Relaxed point defects in Al4SnO7 (Pmn21)

Each is one defect in a periodic cell, named by the atoms that it adds and removes. Nearby atoms may have rearranged, and its site needn't be the most stable one. Unless it was free, the lattice is the bulk crystal's, which may come from another functional.

One interstitial Fe atom (Al32FeO56Sn8, charge +1, atomic moments summing to 3.1 μB), loosely relaxed in r2SCAN:
97
Lattice="0 -10.355 0 0 -5.1775 9.9318 -12.64 0 0" pbc="T T T"
Al -11.126 -4.261 0.022
Al -1.53 -4.26 0.021
Al -9.602 -6.851 0.062
Al -3.054 -6.852 0.062
Al -9.554 -1.686 0.058
Al -3.104 -1.687 0.057
O -11.096 -5.982 0.431
O -1.56 -5.982 0.429
O -11.059 -0.826 0.436
O -1.599 -0.827 0.434
O -0.008 -8.74 0.496
O -0.009 -3.534 0.53
O -9.899 -8.446 0.818
O -2.757 -8.448 0.816
O -8.19 -6.197 0.754
O -4.467 -6.198 0.753
O -9.841 -3.279 0.839
O -2.818 -3.28 0.837
O -8.138 -1.047 0.76
O -4.52 -1.049 0.76
Sn -0.009 -6.899 1.712
Sn -0.01 -1.71 1.739
Al -7.862 -11.169 2.422
Al -4.796 -11.17 2.422
Al -7.874 -6.062 2.425
Al -4.783 -6.063 2.424
Al -9.478 -8.618 2.541
Al -3.179 -8.619 2.539
Al -9.386 -3.451 2.564
Al -3.27 -3.451 2.563
O -7.947 -9.452 2.838
O -4.71 -9.453 2.837
O -6.328 -6.75 2.941
O -7.914 -4.374 2.939
O -4.741 -4.376 2.939
O -6.33 -11.677 3.064
O -10.824 -9.302 3.31
O -1.831 -9.301 3.308
O -9.134 -7.025 3.291
O -3.523 -7.027 3.289
O -10.794 -4.044 3.314
O -1.86 -4.04 3.312
O -9.071 -1.831 3.311
O -3.586 -1.831 3.31
Sn -6.328 -8.648 4.082
Sn -6.328 -4.119 4.5
Al -9.555 -12.049 5.017
Al -3.1 -12.049 5.016
Al -11.124 -9.433 4.983
Al -1.532 -9.433 4.981
Al -9.563 -6.825 5.015
Al -3.092 -6.824 5.012
Al -11.131 -4.256 4.971
Al -1.524 -4.255 4.97
Fe -6.326 -11.749 5.107
O -11.013 -11.145 5.431
O -1.643 -11.145 5.43
O -11.085 -5.979 5.366
O -1.57 -5.979 5.362
O -0.008 -8.733 5.511
O -0.007 -3.528 5.501
O -8.106 -11.47 5.822
O -4.549 -11.473 5.823
O -9.847 -8.429 5.787
O -2.809 -8.428 5.785
O -8.201 -6.115 5.765
O -4.455 -6.117 5.763
O -9.85 -3.272 5.797
O -2.806 -3.272 5.795
Sn -0.008 -12.044 6.706
Sn -0.009 -6.853 6.68
Al -7.864 -6.024 7.446
Al -4.793 -6.023 7.443
Al -9.431 -13.832 7.519
Al -3.225 -13.833 7.517
Al -9.439 -8.625 7.515
Al -3.218 -8.624 7.513
Al -7.882 -11.211 7.558
Al -4.774 -11.212 7.559
O -7.914 -9.486 7.842
O -4.742 -9.486 7.839
O -6.328 -6.747 7.922
O -7.892 -4.303 7.872
O -4.764 -4.302 7.869
O -6.328 -11.925 7.981
O -10.797 -14.515 8.253
O -1.859 -14.517 8.252
O -9.164 -12.218 8.268
O -3.492 -12.22 8.268
O -10.793 -9.298 8.281
O -1.864 -9.297 8.28
O -9.113 -7.031 8.261
O -3.545 -7.031 8.26
Sn -6.328 -13.825 9.196
Sn -6.327 -8.549 9.159
Al -11.133 -14.651 9.923
Al -1.522 -14.652 9.921

One interstitial Fe atom (Al32FeO56Sn8, charge +3, atomic moments summing to 4.7 μB), loosely relaxed in r2SCAN:
97
Lattice="0 -10.355 0 0 -5.1775 9.9318 -12.64 0 0" pbc="T T T"
Al -9.605 -6.862 0.042
Al -3.051 -6.863 0.04
Al -11.121 -4.243 0.029
Al -1.535 -4.243 0.027
Al -9.518 -1.689 0.053
Al -3.139 -1.689 0.051
O -11.071 -5.969 0.435
O -1.585 -5.969 0.433
O -11.02 -0.834 0.439
O -1.636 -0.834 0.436
O -0.008 -8.752 0.509
O -0.009 -3.531 0.547
O -8.133 -6.258 0.696
O -4.522 -6.26 0.695
O -9.888 -8.451 0.811
O -2.767 -8.452 0.81
O -9.804 -3.285 0.84
O -2.855 -3.286 0.837
O -8.079 -1.096 0.783
O -4.577 -1.095 0.782
Sn -0.008 -6.892 1.704
Sn -0.01 -1.708 1.751
Al -7.866 -11.161 2.441
Al -4.79 -11.161 2.44
Al -7.913 -6.042 2.359
Al -4.743 -6.042 2.358
Al -9.469 -8.622 2.53
Al -3.187 -8.622 2.529
Al -9.389 -3.434 2.578
Al -3.268 -3.434 2.576
O -7.902 -9.433 2.816
O -4.754 -9.433 2.816
O -7.938 -4.406 2.978
O -4.719 -4.406 2.977
O -6.328 -6.512 3.124
O -6.328 -11.648 3.233
O -10.785 -9.314 3.328
O -1.871 -9.314 3.327
O -9.092 -7.028 3.274
O -3.564 -7.029 3.273
O -10.808 -4.001 3.317
O -1.848 -4 3.314
O -9.035 -1.825 3.34
O -3.62 -1.824 3.339
Sn -6.328 -8.651 4.099
Sn -6.329 -4.669 4.515
Fe -6.327 -12.141 5.044
Al -9.537 -12.036 5.038
Al -3.118 -12.036 5.036
Al -11.104 -9.39 5.001
Al -1.553 -9.39 5.001
Al -9.499 -6.774 4.996
Al -3.156 -6.774 4.994
Al -11.132 -4.221 4.976
Al -1.524 -4.22 4.973
O -11 -5.932 5.398
O -1.656 -5.931 5.394
O -10.936 -11.087 5.503
O -1.72 -11.087 5.503
O -0.009 -8.701 5.508
O -0.008 -3.502 5.519
O -8.018 -6.043 5.658
O -4.639 -6.045 5.656
O -7.962 -11.584 5.806
O -4.692 -11.584 5.805
O -9.793 -8.369 5.777
O -2.865 -8.37 5.775
O -9.834 -3.257 5.797
O -2.823 -3.257 5.794
Sn -0.008 -12.016 6.744
Sn -0.009 -6.823 6.692
Al -7.844 -6.005 7.424
Al -4.812 -6.005 7.422
Al -9.448 -13.83 7.521
Al -3.208 -13.83 7.518
Al -9.431 -8.615 7.509
Al -3.225 -8.615 7.507
Al -7.867 -11.231 7.583
Al -4.789 -11.232 7.581
O -7.912 -9.504 7.799
O -4.745 -9.504 7.797
O -7.893 -4.294 7.838
O -4.764 -4.294 7.836
O -6.327 -6.75 7.889
O -6.328 -11.977 7.972
O -9.182 -12.206 8.24
O -3.475 -12.208 8.239
O -9.079 -7.008 8.23
O -3.577 -7.008 8.228
O -10.809 -14.51 8.254
O -1.846 -14.509 8.253
O -10.794 -9.247 8.286
O -1.862 -9.247 8.285
Sn -6.328 -8.551 9.128
Sn -6.328 -13.848 9.212
Al -11.134 -14.662 9.927
Al -1.521 -14.662 9.925

One interstitial Co atom (Al32CoO56Sn8, charge +3, atomic moments summing to 3.8 μB), loosely relaxed in r2SCAN:
97
Lattice="0 -10.355 0 0 -5.1775 9.9318 -12.64 0 0" pbc="T T T"
Al -9.535 -6.886 0.053
Al -3.106 -6.886 0.053
Al -11.105 -4.264 0.103
Al -1.536 -4.264 0.103
Al -9.518 -1.653 0.065
Al -3.123 -1.653 0.065
O -11.037 -5.987 0.359
O -1.604 -5.987 0.358
O -11.065 -0.841 0.401
O -1.575 -0.841 0.399
O -0.001 -8.747 0.454
O -0.001 -3.517 0.527
O -9.891 -8.486 0.786
O -2.752 -8.485 0.786
O -8.156 -6.271 0.84
O -4.485 -6.271 0.841
O -9.783 -3.282 0.778
O -2.858 -3.282 0.779
O -8.149 -0.961 0.796
O -4.491 -0.961 0.797
Sn -0.001 -6.935 1.678
Sn -0.001 -1.634 1.762
Al -7.842 -11.176 2.469
Al -4.799 -11.176 2.47
Al -9.466 -8.608 2.543
Al -3.176 -8.608 2.543
Al -7.864 -6.069 2.517
Al -4.778 -6.069 2.518
Al -9.369 -3.454 2.512
Al -3.273 -3.454 2.512
O -7.922 -9.456 2.914
O -4.719 -9.456 2.915
O -7.864 -4.328 2.883
O -4.779 -4.327 2.882
O -6.321 -11.905 2.978
O -6.321 -6.781 3.029
O -10.794 -4.101 3.186
O -1.848 -4.102 3.188
O -10.866 -9.241 3.29
O -1.775 -9.241 3.289
O -9.167 -7.018 3.339
O -3.474 -7.018 3.339
O -9.062 -1.866 3.284
O -3.579 -1.865 3.284
Sn -6.321 -8.586 4.134
Sn -6.321 -3.394 4.107
Al -11.081 -4.24 4.857
Al -1.561 -4.24 4.858
Al -9.486 -12.044 5.009
Al -3.156 -12.045 5.009
Al -11.112 -9.495 4.954
Al -1.529 -9.495 4.954
Al -9.637 -6.818 5.076
Al -3.003 -6.818 5.077
O -11.017 -11.214 5.327
O -1.625 -11.215 5.327
O -11.062 -5.855 5.509
O -1.577 -5.857 5.508
O -0.001 -3.607 5.48
O -0.001 -9.044 5.737
O -9.836 -3.282 5.74
O -2.807 -3.282 5.741
O -8.12 -11.373 5.771
O -4.523 -11.375 5.771
O -9.937 -8.446 5.828
O -2.705 -8.447 5.828
O -8.164 -6.264 5.767
O -4.475 -6.263 5.768
Sn -0.001 -12.004 6.574
Co 0.001 -5.316 6.865
Al -7.841 -6.089 7.438
Al -4.8 -6.089 7.439
Al -9.479 -13.895 7.469
Al -3.164 -13.894 7.469
Al -7.863 -11.281 7.46
Al -4.78 -11.281 7.46
Al -9.445 -8.637 7.524
Al -3.196 -8.638 7.523
Sn -0.001 -7.927 7.531
O -8.018 -9.58 7.943
O -4.623 -9.58 7.943
O -7.946 -4.372 7.862
O -4.697 -4.372 7.864
O -6.322 -11.978 7.979
O -6.321 -6.818 7.951
O -1.711 -14.599 8.144
O -10.933 -4.246 8.143
O -9.155 -12.294 8.25
O -3.489 -12.294 8.251
O -11 -9.105 8.276
O -1.641 -9.105 8.276
O -9.106 -7.064 8.279
O -3.535 -7.064 8.28
Sn -6.322 -13.837 9.1
Sn -6.321 -8.642 9.155
Al -11.132 -14.665 9.884
Al -1.511 -14.665 9.884

One interstitial Co atom (Al32CoO56Sn8, charge +1, atomic moments summing to 2 μB), loosely relaxed in r2SCAN:
97
Lattice="0 -10.355 0 0 -5.1775 9.9318 -12.64 0 0" pbc="T T T"
Al -11.112 -9.471 0.033
Al -1.523 -9.471 0.031
Al -9.545 -6.899 0.064
Al -3.09 -6.899 0.062
Al -9.588 -1.711 0.06
Al -3.047 -1.712 0.059
O -11.054 -6.043 0.434
O -1.58 -6.043 0.431
O -11.08 -0.839 0.435
O -1.555 -0.84 0.434
O -12.638 -8.752 0.541
O -12.637 -3.597 0.493
O -9.822 -8.491 0.849
O -2.813 -8.492 0.848
O -8.146 -6.231 0.77
O -4.489 -6.231 0.77
O -9.891 -3.305 0.822
O -2.743 -3.305 0.82
O -8.174 -1.069 0.76
O -4.461 -1.07 0.76
Sn -12.638 -6.921 1.735
Sn -12.638 -1.758 1.708
Al -7.866 -11.283 2.43
Al -4.769 -11.283 2.43
Al -7.861 -6.017 2.432
Al -4.774 -6.016 2.432
Al -9.468 -3.475 2.544
Al -3.166 -3.476 2.543
Al -9.371 -8.666 2.576
Al -3.264 -8.667 2.575
O -7.902 -9.599 2.949
O -7.934 -4.301 2.851
O -4.701 -4.301 2.851
O -4.733 -9.6 2.95
O -6.318 -1.607 2.961
O -6.317 -6.532 3.053
O -10.779 -9.268 3.318
O -1.855 -9.266 3.316
O -9.054 -7.048 3.322
O -3.58 -7.048 3.32
O -10.812 -4.164 3.313
O -1.822 -4.164 3.312
O -9.127 -1.885 3.299
O -3.508 -1.885 3.297
Sn -6.317 -3.493 4.101
Sn -6.319 -9.428 4.513
Al -9.554 -12.037 5.024
Al -3.081 -12.037 5.022
Al -11.117 -9.465 4.977
Al -1.517 -9.465 4.975
Al -9.52 -6.898 5.036
Al -3.114 -6.898 5.034
Co -6.317 -6.765 4.985
Al -11.109 -4.296 4.988
Al -1.525 -4.295 4.987
O -11.073 -11.188 5.377
O -1.562 -11.188 5.374
O -10.99 -6.004 5.443
O -1.645 -6.004 5.442
O -12.637 -8.736 5.499
O -12.637 -3.6 5.514
O -8.183 -11.333 5.769
O -4.452 -11.334 5.768
O -9.832 -8.484 5.8
O -2.802 -8.484 5.798
O -8.064 -6.328 5.82
O -4.571 -6.33 5.819
O -9.839 -3.286 5.795
O -2.795 -3.285 5.794
Sn -12.638 -12.072 6.688
Sn -12.638 -6.901 6.711
Al -9.422 -13.846 7.521
Al -3.213 -13.845 7.519
Al -7.85 -11.242 7.454
Al -4.785 -11.242 7.452
Al -9.414 -8.692 7.522
Al -3.221 -8.691 7.521
Al -7.855 -6.082 7.544
Al -4.78 -6.082 7.543
O -7.898 -4.356 7.846
O -4.737 -4.356 7.843
O -6.317 -11.97 7.927
O -7.877 -9.52 7.874
O -4.757 -9.52 7.872
O -6.317 -6.805 8.003
O -10.779 -14.507 8.293
O -1.857 -14.507 8.291
O -9.095 -12.252 8.269
O -3.54 -12.252 8.268
O -10.78 -9.378 8.254
O -1.854 -9.377 8.253
O -9.148 -7.076 8.266
O -3.486 -7.075 8.265
Sn -6.317 -13.784 9.148
Sn -6.317 -8.688 9.212
Al -11.122 -9.511 9.923
Al -1.512 -9.511 9.922

One interstitial Co atom (Al32CoO56Sn8, charge -1), loosely relaxed in r2SCAN:
97
Lattice="0 -10.355 0 0 -5.1775 9.9318 -12.64 0 0" pbc="T T T"
Al -11.105 -9.494 0.009
Al -1.532 -9.494 0.008
Al -9.553 -6.86 0.051
Al -3.085 -6.86 0.05
Al -9.573 -1.716 0.065
Al -3.065 -1.716 0.063
O -11.054 -6.01 0.445
O -1.584 -6.009 0.443
O 0.001 -8.761 0.482
O -11.067 -0.845 0.476
O -1.571 -0.845 0.474
O -9.852 -8.461 0.813
O -2.785 -8.461 0.812
O -8.151 -6.226 0.779
O -4.486 -6.226 0.779
O 0.001 -3.495 0.788
O -9.883 -3.327 0.785
O -2.755 -3.327 0.784
O -8.18 -1.068 0.802
O -4.456 -1.067 0.801
Sn 0.001 -6.916 1.705
Sn 0.001 -1.646 1.854
Al -7.836 -6.055 2.446
Al -4.802 -6.055 2.446
Al -7.852 -11.254 2.47
Al -4.785 -11.253 2.469
Al -9.394 -8.658 2.524
Al -3.244 -8.658 2.522
Al -9.418 -3.499 2.51
Al -3.219 -3.499 2.509
O -7.873 -4.333 2.84
O -4.764 -4.333 2.84
O -7.881 -9.527 2.863
O -4.757 -9.526 2.861
O -6.319 -6.78 2.966
O -6.318 -1.607 2.973
O -10.769 -9.323 3.257
O -1.868 -9.324 3.255
O -9.064 -7.069 3.293
O -3.573 -7.069 3.291
O -10.74 -4.192 3.3
O -1.896 -4.19 3.299
O -9.104 -1.901 3.296
O -3.533 -1.901 3.295
Sn -6.319 -8.628 4.16
Sn -6.318 -3.453 4.155
Al -11.11 -9.46 4.928
Al -1.528 -9.46 4.926
Al -9.563 -12.067 5.028
Al -3.075 -12.067 5.027
Al -9.509 -6.875 5.016
Al -3.129 -6.875 5.015
Al -11.124 -4.317 4.968
Al -1.512 -4.317 4.967
O -11.032 -11.155 5.387
O -1.606 -11.155 5.386
O 0.001 -8.7 5.359
O -11.004 -6.04 5.384
O -1.634 -6.04 5.383
O -12.638 -3.673 5.443
O -8.164 -11.413 5.76
O -4.475 -11.415 5.759
O -9.826 -8.487 5.759
O -2.812 -8.486 5.757
O -8.115 -6.274 5.789
O -4.524 -6.276 5.787
O -9.833 -3.316 5.781
O -2.804 -3.316 5.779
Sn -12.638 -6.826 6.735
Sn 0 -11.715 6.931
Al -7.847 -11.255 7.429
Al -4.791 -11.255 7.427
Al -9.417 -13.855 7.497
Al -3.221 -13.854 7.495
Al -9.371 -8.649 7.468
Al -3.267 -8.649 7.466
Al -7.837 -6.064 7.46
Al -4.803 -6.064 7.458
O -7.88 -9.531 7.844
O -4.758 -9.53 7.841
Co -12.638 -9.342 7.828
O -7.871 -4.336 7.834
O -4.768 -4.335 7.83
O -6.319 -11.964 7.949
O -6.319 -6.784 8.003
O -10.735 -9.339 8.242
O -1.902 -9.336 8.241
O -10.706 -14.612 8.289
O -1.933 -14.612 8.288
O -9.115 -12.246 8.259
O -3.524 -12.246 8.258
O -9.104 -7.073 8.272
O -3.535 -7.072 8.27
Sn -6.319 -13.812 9.128
Sn -6.319 -8.651 9.16
Al -11.246 -9.473 9.926
Al -1.392 -9.472 9.924

One interstitial Co atom (Al32CoO56Sn8, atomic moments summing to 1.3 μB), loosely relaxed in r2SCAN:
97
Lattice="0 -10.355 0 0 -5.1775 9.9318 -12.64 0 0" pbc="T T T"
Al -11.114 -9.481 0.016
Al -1.521 -9.481 0.015
Al -9.559 -6.893 0.076
Al -3.075 -6.892 0.075
Al -9.573 -1.713 0.069
Al -3.062 -1.713 0.069
O -11.074 -6.037 0.429
O -1.561 -6.037 0.428
O -11.076 -0.846 0.426
O -1.558 -0.846 0.425
O -12.638 -8.758 0.521
O -12.637 -3.588 0.487
O -9.851 -8.488 0.841
O -2.783 -8.488 0.84
O -8.17 -6.213 0.776
O -4.466 -6.215 0.776
O -9.892 -3.306 0.824
O -2.743 -3.306 0.823
O -8.17 -1.08 0.784
O -4.464 -1.08 0.784
Sn -12.638 -6.932 1.737
Sn -12.637 -1.756 1.705
Al -7.855 -6.039 2.447
Al -4.781 -6.04 2.446
Al -7.849 -11.268 2.46
Al -4.787 -11.268 2.459
Al -9.462 -3.475 2.547
Al -3.173 -3.475 2.546
Al -9.39 -8.671 2.568
Al -3.246 -8.67 2.567
O -7.931 -9.581 2.915
O -4.706 -9.58 2.914
O -7.946 -4.316 2.86
O -4.689 -4.317 2.859
O -6.318 -1.676 2.914
O -6.318 -6.553 3.011
O -10.803 -9.276 3.31
O -1.833 -9.274 3.308
O -9.115 -7.036 3.289
O -3.52 -7.036 3.289
O -10.826 -4.144 3.306
O -1.809 -4.144 3.305
O -9.126 -1.887 3.308
O -3.508 -1.887 3.306
Sn -6.318 -3.518 4.091
Sn -6.319 -9.226 4.571
Al -9.568 -12.058 5.027
Al -3.066 -12.057 5.026
Al -11.119 -9.472 4.972
Al -1.517 -9.472 4.97
Al -9.529 -6.902 5.013
Al -3.107 -6.902 5.012
Al -11.118 -4.311 4.978
Al -1.517 -4.312 4.977
Co -6.315 -6.831 5.087
O -11.088 -11.199 5.365
O -1.546 -11.199 5.361
O -11.028 -6.027 5.402
O -1.607 -6.027 5.4
O -12.638 -8.752 5.505
O -12.637 -3.604 5.511
O -8.229 -11.381 5.817
O -4.405 -11.382 5.817
O -9.844 -8.483 5.8
O -2.791 -8.483 5.799
O -8.145 -6.24 5.815
O -4.489 -6.24 5.815
O -9.862 -3.304 5.797
O -2.772 -3.304 5.796
Sn -12.638 -12.081 6.67
Sn -12.638 -6.906 6.678
Al -9.425 -13.841 7.521
Al -3.209 -13.84 7.52
Al -7.855 -11.25 7.475
Al -4.779 -11.25 7.475
Al -9.41 -8.688 7.519
Al -3.223 -8.687 7.518
Al -7.866 -6.06 7.523
Al -4.768 -6.06 7.523
O -7.884 -9.526 7.887
O -4.749 -9.525 7.886
O -7.905 -4.341 7.872
O -4.73 -4.34 7.871
O -6.317 -11.966 7.959
O -6.317 -6.779 7.965
O -10.783 -14.526 8.276
O -1.852 -14.526 8.275
O -9.114 -12.255 8.288
O -3.52 -12.254 8.288
O -10.777 -9.372 8.256
O -1.856 -9.372 8.255
O -9.132 -7.078 8.275
O -3.501 -7.076 8.274
Sn -6.317 -13.786 9.175
Sn -6.317 -8.66 9.193
Al -11.122 -9.505 9.923
Al -1.512 -9.505 9.922

One interstitial Co atom (Al32CoO56Sn8, charge +2, atomic moments summing to 2.9 μB), loosely relaxed in r2SCAN:
97
Lattice="0 -10.355 0 0 -5.1775 9.9318 -12.64 0 0" pbc="T T T"
Al -11.111 -9.447 0.023
Al -1.526 -9.446 0.021
Al -9.584 -1.708 0.039
Al -3.052 -1.709 0.037
Al -9.517 -6.883 0.053
Al -3.12 -6.882 0.05
O -11.028 -6.032 0.424
O -1.608 -6.031 0.42
O -11.057 -0.816 0.428
O -1.579 -0.816 0.424
O -12.639 -8.735 0.537
O -12.638 -3.59 0.487
O -8.125 -1.12 0.721
O -4.511 -1.121 0.719
O -9.804 -8.48 0.833
O -2.833 -8.48 0.831
O -8.098 -6.262 0.78
O -4.539 -6.262 0.779
O -9.887 -3.296 0.808
O -2.75 -3.296 0.806
Sn 0 -6.905 1.733
Sn 0.001 -1.739 1.693
Al -7.901 -11.251 2.383
Al -4.736 -11.252 2.381
Al -7.847 -6.01 2.445
Al -4.791 -6.01 2.443
Al -9.463 -3.467 2.528
Al -3.174 -3.468 2.525
Al -9.387 -8.636 2.572
Al -3.25 -8.635 2.569
O -7.906 -4.275 2.824
O -4.731 -4.276 2.823
O -7.939 -9.602 2.958
O -4.697 -9.603 2.957
O -6.318 -11.719 3.126
O -6.319 -6.483 3.179
O -10.804 -9.229 3.301
O -1.833 -9.228 3.298
O -9.049 -7.025 3.323
O -3.589 -7.025 3.322
O -10.793 -4.148 3.317
O -1.843 -4.148 3.315
O -9.102 -1.875 3.28
O -3.535 -1.876 3.278
Sn -6.318 -3.528 4.116
Sn -6.317 -9.798 4.503
Al -9.508 -11.988 5.004
Al -3.129 -11.988 5.001
Al -11.122 -9.429 4.964
Al -1.515 -9.427 4.961
Co -6.319 -7.058 5.026
Al -9.512 -6.874 5.035
Al -3.126 -6.874 5.033
Al -11.098 -4.247 4.992
Al -1.539 -4.247 4.99
O -11.016 -11.144 5.386
O -1.621 -11.143 5.382
O 0.001 -8.707 5.501
O -10.948 -5.948 5.476
O -1.691 -5.948 5.474
O 0.001 -3.557 5.506
O -8.06 -11.265 5.684
O -4.578 -11.265 5.681
O -9.831 -8.46 5.785
O -2.807 -8.46 5.782
O -7.994 -6.385 5.799
O -4.644 -6.384 5.798
O -9.8 -3.231 5.78
O -2.838 -3.231 5.778
Sn 0 -12.029 6.684
Sn 0.001 -6.867 6.717
Al -7.84 -11.21 7.427
Al -4.797 -11.209 7.425
Al -9.422 -13.822 7.511
Al -3.216 -13.821 7.508
Al -9.429 -8.67 7.508
Al -3.208 -8.67 7.505
Al -7.851 -6.076 7.535
Al -4.787 -6.075 7.534
O -7.884 -9.496 7.844
O -4.753 -9.496 7.842
O -7.903 -4.348 7.813
O -4.734 -4.348 7.811
O -6.318 -11.952 7.891
O -6.319 -6.805 7.992
O -9.077 -12.216 8.236
O -3.56 -12.215 8.233
O -10.79 -9.358 8.243
O -1.846 -9.354 8.24
O -9.159 -7.052 8.241
O -3.478 -7.051 8.238
O -10.788 -14.459 8.281
O -1.849 -14.457 8.278
Sn -6.318 -13.766 9.12
Sn -6.318 -8.673 9.205
Al -11.123 -9.503 9.913
Al -1.512 -9.502 9.91
